Relaxed structures from a DFT study of Si2Cl6 adsorbed on bare CoSi2(111), ending in a Si-Co-Si trilayer

They can include metastable forms and reference structures, such as a clean host or a free molecule. Learned potentials proposed many of the starting structures, and made any amorphous part.

A slab (Cl6Co27Si56), relaxed in r2SCAN+rVV10 with the first 27 atoms held:
89
Lattice="11.2586 0 0 -5.6293 9.7502 0 0 0 29" pbc="T T F"
Si 0 0 5
Si 3.753 0 5
Si 7.506 0 5
Si -1.876 3.25 5
Si 1.876 3.25 5
Si 5.629 3.25 5
Si -3.753 6.5 5
Si 0 6.5 5
Si 3.753 6.5 5
Co 0 2.167 5.766
Co 3.753 2.167 5.766
Co 7.506 2.167 5.766
Co -1.876 5.417 5.766
Co 1.876 5.417 5.766
Co 5.629 5.417 5.766
Co -3.753 8.667 5.766
Co 0 8.667 5.766
Co 3.753 8.667 5.766
Si 1.876 1.083 6.532
Si 5.629 1.083 6.532
Si 9.382 1.083 6.532
Si 0 4.333 6.532
Si 3.753 4.333 6.532
Si 7.506 4.333 6.532
Si -1.876 7.583 6.532
Si 1.876 7.583 6.532
Si 5.629 7.583 6.532
Si 0.003 2.162 8.042
Si 3.76 2.165 8.043
Si 7.511 2.164 8.04
Si -1.873 5.41 8.042
Si 1.884 5.412 8.042
Si 5.636 5.412 8.04
Si -3.749 8.662 8.043
Si 0.008 8.664 8.044
Si 3.759 8.663 8.041
Co 1.882 1.081 8.842
Co 5.636 1.082 8.844
Co 9.385 1.08 8.842
Co 0.004 4.328 8.842
Co 3.761 4.331 8.846
Co 7.51 4.328 8.845
Co -1.871 7.579 8.842
Co 1.885 7.58 8.845
Co 5.634 7.577 8.844
Si -1.873 3.245 9.637
Si 1.883 3.247 9.631
Si 5.634 3.247 9.643
Si -3.749 6.495 9.634
Si 0.006 6.496 9.626
Si 3.759 6.496 9.642
Si -5.626 9.746 9.627
Si -1.87 9.747 9.629
Si 1.881 9.746 9.637
Si 1.888 1.076 11.139
Si 5.641 1.078 11.14
Si 9.39 1.075 11.137
Si 0.011 4.324 11.136
Si 3.767 4.328 11.141
Si 7.514 4.323 11.14
Si -1.866 7.574 11.139
Si 1.892 7.575 11.14
Si 5.64 7.573 11.14
Co -1.868 3.241 11.933
Co 1.887 3.243 11.924
Co 5.639 3.242 11.942
Co -3.743 6.492 11.928
Co 0.011 6.492 11.917
Co 3.765 6.494 11.941
Co -5.62 9.742 11.918
Co -1.868 9.742 11.924
Co 1.886 9.743 11.934
Si 0.006 2.159 12.575
Si 3.76 2.16 12.586
Si 7.512 2.16 12.598
Si -1.87 5.41 12.58
Si 1.882 5.41 12.588
Si 5.638 5.411 12.6
Si -3.745 8.662 12.584
Si 0.007 8.662 12.575
Si 3.761 8.664 12.593
Cl 1.682 1.643 15.782
Cl -1.295 7.315 15.817
Cl 5.318 0.73 16.053
Cl 6.34 8.242 16.206
Si -1.473 9.035 16.893
Si -3.723 9.725 16.927
Cl 1.357 0.405 18.837
Cl -0.839 8.691 18.794

A slab (Cl6Co27Si56), relaxed in r2SCAN+rVV10 with the first 27 atoms held:
89
Lattice="11.2586 0 0 -5.6293 9.7502 0 0 0 29" pbc="T T F"
Si 0 0 5
Si 3.753 0 5
Si 7.506 0 5
Si -1.876 3.25 5
Si 1.876 3.25 5
Si 5.629 3.25 5
Si -3.753 6.5 5
Si 0 6.5 5
Si 3.753 6.5 5
Co 0 2.167 5.766
Co 3.753 2.167 5.766
Co 7.506 2.167 5.766
Co -1.876 5.417 5.766
Co 1.876 5.417 5.766
Co 5.629 5.417 5.766
Co -3.753 8.667 5.766
Co 0 8.667 5.766
Co 3.753 8.667 5.766
Si 1.876 1.083 6.532
Si 5.629 1.083 6.532
Si 9.382 1.083 6.532
Si 0 4.333 6.532
Si 3.753 4.333 6.532
Si 7.506 4.333 6.532
Si -1.876 7.583 6.532
Si 1.876 7.583 6.532
Si 5.629 7.583 6.532
Si 0.005 2.16 8.04
Si 3.756 2.164 8.042
Si 7.513 2.164 8.042
Si -1.873 5.41 8.043
Si 1.883 5.41 8.043
Si 5.634 5.413 8.04
Si -3.752 8.664 8.041
Si 0.005 8.663 8.045
Si 3.762 8.664 8.041
Co 1.879 1.08 8.844
Co 5.634 1.082 8.843
Co 9.389 1.079 8.844
Co 0.005 4.325 8.841
Co 3.759 4.33 8.845
Co 7.51 4.329 8.845
Co -1.875 7.579 8.842
Co 1.885 7.579 8.843
Co 5.634 7.579 8.846
Si -1.873 3.245 9.637
Si 1.882 3.245 9.637
Si 5.634 3.247 9.638
Si -3.751 6.495 9.638
Si 0.004 6.495 9.616
Si 3.76 6.495 9.64
Si -5.625 9.745 9.64
Si -1.873 9.748 9.628
Si 1.882 9.747 9.63
Si 1.884 1.075 11.138
Si 5.64 1.078 11.139
Si 9.394 1.075 11.139
Si 0.01 4.32 11.136
Si 3.764 4.326 11.14
Si 7.514 4.326 11.139
Si -1.871 7.575 11.139
Si 1.891 7.576 11.14
Si 5.639 7.575 11.141
Co -1.867 3.242 11.934
Co 1.884 3.242 11.934
Co 5.638 3.243 11.935
Co -3.745 6.493 11.935
Co 0.008 6.491 11.902
Co 3.762 6.493 11.938
Co -5.621 9.743 11.938
Co -1.869 9.744 11.921
Co 1.886 9.744 11.923
Si 0.006 2.161 12.596
Si 3.757 2.161 12.585
Si 7.512 2.162 12.586
Si -1.869 5.41 12.577
Si 1.88 5.41 12.579
Si 5.635 5.41 12.597
Si -3.747 8.662 12.591
Si 0.005 8.661 12.566
Si 3.757 8.662 12.595
Cl 5.622 1.361 15.806
Cl -1.752 7.329 15.819
Cl 1.583 7.306 15.877
Si -0.101 7.732 16.941
Si 5.528 0.241 17.504
Cl 3.815 0.674 18.511
Cl -0.142 6.604 18.632
Cl 7.142 0.639 18.675

A slab (Cl6Co27Si56), relaxed in r2SCAN+rVV10 with the first 27 atoms held:
89
Lattice="11.2586 0 0 -5.6293 9.7502 0 0 0 29" pbc="T T F"
Si 0 0 5
Si 3.753 0 5
Si 7.506 0 5
Si -1.876 3.25 5
Si 1.876 3.25 5
Si 5.629 3.25 5
Si -3.753 6.5 5
Si 0 6.5 5
Si 3.753 6.5 5
Co 0 2.167 5.766
Co 3.753 2.167 5.766
Co 7.506 2.167 5.766
Co -1.876 5.417 5.766
Co 1.876 5.417 5.766
Co 5.629 5.417 5.766
Co -3.753 8.667 5.766
Co 0 8.667 5.766
Co 3.753 8.667 5.766
Si 1.876 1.083 6.532
Si 5.629 1.083 6.532
Si 9.382 1.083 6.532
Si 0 4.333 6.532
Si 3.753 4.333 6.532
Si 7.506 4.333 6.532
Si -1.876 7.583 6.532
Si 1.876 7.583 6.532
Si 5.629 7.583 6.532
Si 7.51 2.147 8.027
Si -0.001 2.177 8.044
Si 3.765 2.18 8.041
Si -1.864 5.41 8.034
Si 1.883 5.425 8.031
Si 5.618 5.416 8.033
Si -3.743 8.663 8.047
Si 0.02 8.668 8.041
Si 3.721 8.658 8.044
Co 1.887 1.082 8.826
Co 5.641 1.085 8.837
Co 9.379 1.076 8.826
Co 7.51 4.313 8.811
Co 5.612 7.585 8.849
Co 0.009 4.358 8.854
Co 3.756 4.356 8.86
Co -1.848 7.568 8.88
Co 1.866 7.562 8.9
Si 7.499 6.475 9.479
Si -0.001 0.013 9.614
Si 3.766 0.008 9.613
Si -1.87 3.245 9.593
Si 5.627 3.245 9.62
Si 1.883 3.252 9.59
Si 1.881 9.748 9.648
Si 0.013 6.49 9.718
Si 3.751 6.509 9.695
Si 1.895 1.099 11.111
Si 5.65 1.109 11.122
Si 9.379 1.102 11.108
Si -0.013 4.316 11.132
Si 3.765 4.341 11.137
Si 7.507 4.304 11.085
Si 5.594 7.617 11.137
Si -1.8 7.585 11.184
Si 1.866 7.556 11.202
Co -3.741 6.535 11.721
Co 0.011 0.027 11.916
Co 3.776 0.004 11.905
Co 1.879 3.261 11.874
Co 5.638 3.261 11.933
Co 9.371 3.265 11.89
Co 1.876 9.743 11.947
Co 3.791 6.532 12.059
Co 0.001 6.459 12.23
Si 5.727 5.408 12.441
Si -1.965 5.395 12.522
Si -3.745 8.71 12.485
Si -0.008 2.184 12.556
Si 3.754 2.166 12.568
Si 7.515 2.165 12.613
Si 1.88 5.344 12.593
Si 0.007 8.726 12.588
Si 3.776 8.784 12.566
Cl 3.153 5.971 14.256
Si -0.241 6.237 14.433
Cl -2.442 5.975 14.837
Cl 0.354 4.49 15.417
Cl -1.244 9.397 15.899
Si 0.05 7.836 16.166
Cl 1.938 8.6 16.264
Cl -0.396 6.957 17.95

A slab (Cl6Co27Si56), relaxed in r2SCAN+rVV10 with the first 27 atoms held:
89
Lattice="11.2586 0 0 -5.6293 9.7502 0 0 0 29" pbc="T T F"
Si 0 0 5
Si 3.753 0 5
Si 7.506 0 5
Si -1.876 3.25 5
Si 1.876 3.25 5
Si 5.629 3.25 5
Si -3.753 6.5 5
Si 0 6.5 5
Si 3.753 6.5 5
Co 0 2.167 5.766
Co 3.753 2.167 5.766
Co 7.506 2.167 5.766
Co -1.876 5.417 5.766
Co 1.876 5.417 5.766
Co 5.629 5.417 5.766
Co -3.753 8.667 5.766
Co 0 8.667 5.766
Co 3.753 8.667 5.766
Si 1.876 1.083 6.532
Si 5.629 1.083 6.532
Si 9.382 1.083 6.532
Si 0 4.333 6.532
Si 3.753 4.333 6.532
Si 7.506 4.333 6.532
Si -1.876 7.583 6.532
Si 1.876 7.583 6.532
Si 5.629 7.583 6.532
Si -0.007 2.185 8.046
Si 3.76 2.181 8.044
Si 7.512 2.163 8.029
Si -1.881 5.41 8.031
Si 1.877 5.419 8.032
Si 5.628 5.415 8.032
Si 0.021 8.656 8.044
Si 3.735 8.651 8.047
Si -3.748 8.643 8.053
Co 1.876 1.08 8.818
Co 5.639 1.084 8.826
Co 9.383 1.08 8.826
Co 7.506 4.323 8.818
Co -0.001 4.364 8.862
Co 3.752 4.357 8.858
Co -1.846 7.562 8.857
Co 1.875 7.553 8.903
Co 5.615 7.57 8.85
Si 5.629 3.249 9.619
Si 9.38 3.246 9.613
Si 1.876 3.251 9.579
Si 7.509 6.487 9.59
Si -1.87 9.748 9.586
Si 1.881 9.746 9.619
Si 5.625 9.746 9.614
Si 0.009 6.497 9.723
Si 3.76 6.503 9.71
Si 1.874 1.084 11.109
Si 5.641 1.103 11.111
Si 9.382 1.091 11.112
Si -0.042 4.336 11.149
Si 3.761 4.334 11.14
Si 7.506 4.305 11.089
Si 5.623 7.575 11.142
Si 1.873 7.543 11.208
Si -1.84 7.568 11.153
Co 3.753 -0.001 11.864
Co 5.622 3.246 11.924
Co 9.366 3.245 11.915
Co 1.857 3.256 11.857
Co -3.731 6.505 11.864
Co -5.619 9.749 11.913
Co 1.873 9.735 11.905
Co 3.798 6.501 12.08
Co -0.006 6.499 12.229
Si 3.741 2.153 12.544
Si 5.75 5.375 12.537
Si -3.742 8.683 12.532
Si 3.767 8.757 12.548
Si -0.012 2.16 12.566
Si 7.499 2.154 12.608
Si 1.843 5.336 12.6
Si -1.935 5.373 12.565
Si -0.015 8.745 12.551
Cl 3.148 5.855 14.249
Si -0.212 6.627 14.512
Cl -2.14 7.089 15.259
Cl 0.171 4.823 15.51
Cl 5.432 0.284 15.738
Cl 2.777 8.707 15.915
Si 0.776 8.24 15.998
Cl 0.414 7.592 17.896

A slab (Cl6Co27Si56), relaxed in rev-vdW-DF2 with the first 27 atoms held:
89
Lattice="11.3464 0 0 -5.6732 9.8263 0 0 0 29.2262" pbc="T T F"
Si 0 0 5.039
Si 3.782 0 5.039
Si 7.564 0 5.039
Si -1.891 3.275 5.039
Si 1.891 3.275 5.039
Si 5.673 3.275 5.039
Si -3.782 6.551 5.039
Si 0 6.551 5.039
Si 3.782 6.551 5.039
Co 0 2.184 5.811
Co 3.782 2.184 5.811
Co 7.565 2.184 5.811
Co -1.891 5.459 5.811
Co 1.891 5.459 5.811
Co 5.673 5.459 5.811
Co -3.782 8.735 5.811
Co 0 8.735 5.811
Co 3.782 8.735 5.811
Si 1.891 1.091 6.583
Si 5.673 1.091 6.583
Si 9.455 1.091 6.583
Si 0 4.367 6.583
Si 3.782 4.367 6.583
Si 7.564 4.367 6.583
Si -1.891 7.642 6.583
Si 1.891 7.642 6.583
Si 5.673 7.642 6.583
Si 0.002 2.181 8.103
Si 3.788 2.184 8.104
Si 7.568 2.183 8.101
Si -1.889 5.455 8.103
Si 1.896 5.456 8.103
Si 5.678 5.456 8.101
Si -3.78 8.731 8.104
Si 0.006 8.733 8.105
Si 3.787 8.732 8.102
Co 1.895 1.091 8.913
Co 5.679 1.092 8.916
Co 9.457 1.09 8.915
Co 0.003 4.364 8.914
Co 3.789 4.367 8.918
Co 7.567 4.364 8.918
Co -1.887 7.64 8.914
Co 1.898 7.64 8.917
Co 5.676 7.638 8.916
Si -1.888 3.273 9.727
Si 1.896 3.275 9.72
Si 5.677 3.274 9.732
Si -3.779 6.547 9.725
Si 0.005 6.549 9.718
Si 3.787 6.548 9.733
Si -5.67 9.824 9.717
Si -1.886 9.825 9.719
Si 1.895 9.824 9.727
Si 1.9 1.088 11.23
Si 5.683 1.089 11.232
Si 9.461 1.087 11.23
Si 0.008 4.362 11.229
Si 3.794 4.365 11.234
Si 7.571 4.361 11.234
Si -1.883 7.636 11.231
Si 1.904 7.637 11.233
Si 5.681 7.636 11.233
Co -1.885 3.27 12.04
Co 1.899 3.273 12.03
Co 5.681 3.271 12.048
Co -3.775 6.546 12.037
Co 0.009 6.546 12.027
Co 3.792 6.548 12.049
Co -5.666 9.822 12.025
Co -1.885 9.822 12.03
Co 1.899 9.823 12.041
Si 0.003 2.18 12.715
Si 3.786 2.18 12.723
Si 7.568 2.18 12.738
Si -1.886 5.457 12.724
Si 1.894 5.456 12.73
Si 5.679 5.457 12.74
Si -3.777 8.734 12.721
Si 0.004 8.733 12.713
Si 3.788 8.735 12.734
Cl 1.73 1.768 15.897
Cl -1.265 7.49 15.928
Cl 5.386 0.856 16.145
Cl 6.441 8.416 16.295
Si 1.961 0.081 17.041
Si -1.447 9.226 17.004
Cl -0.797 8.891 18.916
Cl 1.391 0.496 18.963

A slab (Cl6Co27Si56), relaxed in vdW-DF2 with the first 27 atoms held:
89
Lattice="11.6053 0 0 -5.8027 10.0505 0 0 0 29.8932" pbc="T T F"
Si 0 0 5.154
Si 3.869 0 5.154
Si 7.737 0 5.154
Si -1.934 3.35 5.154
Si 1.934 3.35 5.154
Si 5.802 3.35 5.154
Si -3.869 6.7 5.154
Si 0 6.7 5.154
Si 3.869 6.7 5.154
Co 0 2.234 5.944
Co 3.869 2.234 5.944
Co 7.737 2.234 5.944
Co -1.934 5.584 5.944
Co 1.934 5.584 5.944
Co 5.802 5.584 5.944
Co -3.869 8.934 5.944
Co 0 8.934 5.944
Co 3.869 8.934 5.944
Si 1.934 1.116 6.733
Si 5.802 1.116 6.733
Si 9.671 1.116 6.733
Si 0 4.466 6.733
Si 3.869 4.466 6.733
Si 7.737 4.466 6.733
Si -1.934 7.817 6.733
Si 1.934 7.817 6.733
Si 5.802 7.817 6.733
Si 0.004 2.229 8.281
Si 3.876 2.233 8.282
Si 7.743 2.231 8.279
Si -1.93 5.578 8.282
Si 1.941 5.58 8.282
Si 5.809 5.579 8.28
Si -3.864 8.93 8.283
Si 0.008 8.931 8.283
Si 3.875 8.931 8.28
Co 1.941 1.115 9.122
Co 5.81 1.116 9.125
Co 9.675 1.114 9.123
Co 0.005 4.462 9.124
Co 3.876 4.465 9.128
Co 7.741 4.462 9.126
Co -1.929 7.813 9.122
Co 1.943 7.814 9.126
Co 5.807 7.811 9.125
Si -1.929 3.346 9.968
Si 1.941 3.348 9.966
Si 5.808 3.347 9.975
Si -3.863 6.696 9.965
Si 0.007 6.697 9.96
Si 3.875 6.697 9.976
Si -5.797 10.047 9.96
Si -1.928 10.048 9.962
Si 1.94 10.047 9.969
Si 1.948 1.11 11.5
Si 5.817 1.112 11.501
Si 9.682 1.109 11.498
Si 0.012 4.457 11.499
Si 3.883 4.461 11.504
Si 7.748 4.458 11.502
Si -1.922 7.808 11.499
Si 1.951 7.809 11.502
Si 5.814 7.808 11.502
Co -1.926 3.342 12.325
Co 1.946 3.344 12.322
Co 5.815 3.344 12.335
Co -3.858 6.692 12.319
Co 0.013 6.692 12.312
Co 3.881 6.694 12.335
Co -5.792 10.044 12.312
Co -1.922 10.044 12.317
Co 1.948 10.045 12.326
Si 0.005 2.229 13.045
Si -1.927 5.578 13.047
Si -3.86 8.93 13.043
Si 0.009 8.93 13.039
Si 3.876 2.228 13.054
Si 7.742 2.228 13.064
Si 1.939 5.579 13.058
Si 5.811 5.581 13.065
Si 3.877 8.931 13.061
Cl 1.802 1.647 16.369
Cl -1.351 7.531 16.373
Cl 5.491 0.68 16.69
Cl 6.572 8.506 16.776
Si -1.524 9.258 17.505
Si -3.799 9.992 17.529
Cl -0.897 8.857 19.436
Cl 1.43 0.377 19.469

A slab (Cl6Co27Si56), relaxed in rev-vdW-DF2 with the first 27 atoms held:
89
Lattice="11.3464 0 0 -5.6732 9.8263 0 0 0 29.2262" pbc="T T F"
Si 0 0 5.039
Si 3.782 0 5.039
Si 7.564 0 5.039
Si -1.891 3.275 5.039
Si 1.891 3.275 5.039
Si 5.673 3.275 5.039
Si -3.782 6.551 5.039
Si 0 6.551 5.039
Si 3.782 6.551 5.039
Co 0 2.184 5.811
Co 3.782 2.184 5.811
Co 7.565 2.184 5.811
Co -1.891 5.459 5.811
Co 1.891 5.459 5.811
Co 5.673 5.459 5.811
Co -3.782 8.735 5.811
Co 0 8.735 5.811
Co 3.782 8.735 5.811
Si 1.891 1.091 6.583
Si 5.673 1.091 6.583
Si 9.455 1.091 6.583
Si 0 4.367 6.583
Si 3.782 4.367 6.583
Si 7.564 4.367 6.583
Si -1.891 7.642 6.583
Si 1.891 7.642 6.583
Si 5.673 7.642 6.583
Si -0.006 2.203 8.107
Si 3.787 2.198 8.106
Si 7.571 2.179 8.091
Si -1.897 5.455 8.091
Si 1.89 5.46 8.094
Si 5.671 5.458 8.094
Si -3.775 8.709 8.115
Si 0.021 8.724 8.105
Si 3.764 8.717 8.11
Co 1.89 1.086 8.887
Co 5.682 1.093 8.897
Co 9.458 1.087 8.898
Co -0.005 4.399 8.933
Co 3.781 4.391 8.931
Co 7.563 4.357 8.89
Co -1.858 7.621 8.933
Co 5.66 7.629 8.924
Co 1.891 7.61 8.98
Si 1.89 3.275 9.67
Si 5.672 3.276 9.706
Si 9.452 3.27 9.7
Si 7.569 6.539 9.684
Si -1.886 9.825 9.676
Si 1.897 9.822 9.705
Si 5.671 9.821 9.705
Si 0.011 6.547 9.812
Si 3.791 6.553 9.8
Si 1.888 1.096 11.197
Si 5.683 1.115 11.2
Si 9.458 1.1 11.205
Si 7.563 4.339 11.181
Si -0.046 4.371 11.238
Si 3.792 4.368 11.234
Si 5.673 7.633 11.235
Si -1.847 7.624 11.252
Si 1.889 7.598 11.307
Co 0.014 0 12.024
Co 3.78 0.002 11.971
Co 1.868 3.283 11.963
Co 5.665 3.27 12.031
Co 9.438 3.27 12.021
Co -3.755 6.557 11.977
Co 1.888 9.81 12.006
Co 3.834 6.553 12.181
Co 0.002 6.551 12.356
Si -0.008 2.179 12.709
Si 3.764 2.171 12.686
Si 7.556 2.17 12.742
Si -1.949 5.414 12.707
Si 1.859 5.369 12.73
Si 5.801 5.416 12.679
Si -3.768 8.751 12.68
Si -0.018 8.823 12.681
Si 3.799 8.826 12.681
Cl 3.202 5.901 14.379
Si -0.19 6.687 14.642
Cl -2.13 7.163 15.397
Cl 0.19 4.873 15.657
Cl 5.514 0.296 15.839
Cl 2.834 8.797 15.999
Si 0.821 8.313 16.116
Cl 0.489 7.694 18.045

A slab (Cl6Co27Si56), relaxed in vdW-DF2 with the first 27 atoms held:
89
Lattice="11.6053 0 0 -5.8027 10.0505 0 0 0 29.8932" pbc="T T F"
Si 0 0 5.154
Si 3.869 0 5.154
Si 7.737 0 5.154
Si -1.934 3.35 5.154
Si 1.934 3.35 5.154
Si 5.802 3.35 5.154
Si -3.869 6.7 5.154
Si 0 6.7 5.154
Si 3.869 6.7 5.154
Co 0 2.234 5.944
Co 3.869 2.234 5.944
Co 7.737 2.234 5.944
Co -1.934 5.584 5.944
Co 1.934 5.584 5.944
Co 5.802 5.584 5.944
Co -3.869 8.934 5.944
Co 0 8.934 5.944
Co 3.869 8.934 5.944
Si 1.934 1.116 6.733
Si 5.802 1.116 6.733
Si 9.671 1.116 6.733
Si 0 4.466 6.733
Si 3.869 4.466 6.733
Si 7.737 4.466 6.733
Si -1.934 7.817 6.733
Si 1.934 7.817 6.733
Si 5.802 7.817 6.733
Si 3.873 2.245 8.286
Si 7.746 2.226 8.269
Si -0.005 2.258 8.289
Si -1.946 5.578 8.265
Si 1.933 5.578 8.271
Si 5.8 5.583 8.275
Si -3.849 8.906 8.298
Si 0.024 8.926 8.282
Si 3.845 8.909 8.295
Co 1.932 1.111 9.09
Co 5.813 1.118 9.103
Co 9.676 1.108 9.103
Co -0.011 4.503 9.149
Co 3.867 4.486 9.134
Co 7.733 4.454 9.094
Co 5.796 7.807 9.128
Co -1.89 7.792 9.15
Co 1.929 7.777 9.209
Si 3.871 0.002 9.908
Si 7.744 0 9.936
Si 1.933 3.345 9.904
Si 5.8 3.348 9.937
Si 9.664 3.337 9.927
Si 7.742 6.687 9.911
Si -5.801 10.047 9.94
Si 3.887 6.699 10.03
Si 0.013 6.692 10.064
Si 7.726 4.434 11.438
Si 1.934 1.128 11.464
Si 5.816 1.141 11.464
Si 9.672 1.113 11.472
Si -0.06 4.477 11.516
Si 3.878 4.458 11.494
Si -1.867 7.789 11.536
Si 5.808 7.801 11.5
Si 1.918 7.745 11.607
Co 3.868 0.002 12.249
Co 1.9 3.371 12.245
Co -3.825 6.703 12.249
Co 5.791 3.341 12.307
Co 9.643 3.335 12.292
Co -5.785 10.047 12.302
Co 1.928 10.017 12.287
Co 3.926 6.687 12.422
Co -0.011 6.704 12.807
Si -0.011 2.22 13.025
Si 3.841 2.22 13.007
Si -1.997 5.52 13.013
Si 5.955 5.538 12.991
Si -3.858 8.952 12.992
Si -0.028 9.028 12.993
Si 3.893 9.029 12.995
Si 7.723 2.209 13.057
Si 1.904 5.494 13.078
Cl 3.256 5.954 14.786
Si -0.279 6.816 15.163
Cl -2.272 7.284 15.864
Cl 0.107 4.968 16.164
Cl 5.601 0.258 16.328
Cl 2.787 8.867 16.529
Si 0.736 8.455 16.666
Cl 0.366 7.894 18.629
